Relaxed point defects in Ti8GeSi7 (P-1)

Each is one defect in a periodic cell, named by the atoms that it adds and removes. Nearby atoms may have rearranged, and its site needn't be the most stable one. Unless it was free, the lattice is the bulk crystal's, which may come from another functional.

One interstitial Si atom (Ge4Si29Ti32), relaxed in r2SCAN with the lattice free:
65
Lattice="5.2565 -3.9661 -7.3546 -5.2614 3.967 -7.3565 6.1082 7.9325 -0.0013" pbc="T T T"
Si 2.141 2.419 -13.778
Si 5.237 6.343 -13.806
Ti 3.628 1.22 -11.977
Si 0.905 1.52 -12.011
Si 3.913 5.549 -11.964
Ti 4.779 8.133 -11.982
Ti 1.759 4.146 -11.928
Ti 6.644 5.187 -11.949
Ti -0.569 2.678 -10.402
Si 2.235 2.351 -10.17
Ti 1.282 -0.166 -10.12
Si 5.465 1.242 -10.127
Ti 4.399 3.784 -10.127
Si 0.227 5.188 -10.123
Si 8.498 5.179 -10.127
Si 5.264 6.371 -10.142
Ti 2.514 6.685 -10.123
Si 3.259 9.153 -10.138
Ge 2.844 -1.181 -8.276
Ti 6.999 0.197 -8.301
Ti 3.613 1.265 -8.303
Si 0.895 1.582 -8.275
Si -2.417 2.735 -8.306
Si 5.91 2.751 -8.299
Si -0.228 3.65 -8.276
Ti 2.063 4.129 -8.281
Ti 10.018 4.143 -8.278
Ti 6.67 5.197 -8.279
Ti -1.871 5.321 -8.282
Si 4.025 5.612 -8.281
Ge 0.664 6.754 -8.279
Ti 4.827 8.142 -8.305
Ti 1.409 9.204 -8.304
Ti -3.965 3.78 -6.493
Ti 4.671 -1.264 -6.394
Ti 1.289 -0.167 -6.429
Ge 5.453 1.192 -6.432
Si 2.242 2.35 -6.388
Ti 7.755 2.737 -6.448
Ti 4.404 3.789 -6.438
Si 0.222 5.187 -6.434
Si 8.494 5.177 -6.431
Si 5.269 6.372 -6.419
Ti 2.507 6.636 -6.434
Ti -0.915 7.723 -6.426
Ge 3.254 9.105 -6.43
Ti -0.558 2.686 -6.147
Si 2.765 -1.224 -4.635
Ti 3.612 1.217 -4.558
Si 5.916 2.754 -4.587
Ti 1.741 4.155 -4.612
Ti 6.662 5.187 -4.592
Si 3.921 5.54 -4.597
Si 0.653 6.704 -4.601
Ti 4.805 8.126 -4.559
Si 0.905 1.526 -4.544
Si -2.491 2.763 -4.549
Si 2.143 2.419 -2.781
Ti -0.577 2.753 -2.8
Ti 4.344 3.756 -2.773
Si 5.236 6.342 -2.757
Ti 2.493 6.697 -2.764
Ti 1.292 -0.193 -2.721
Si 0.786 1.616 -0.925
Si 3.908 5.537 -0.925
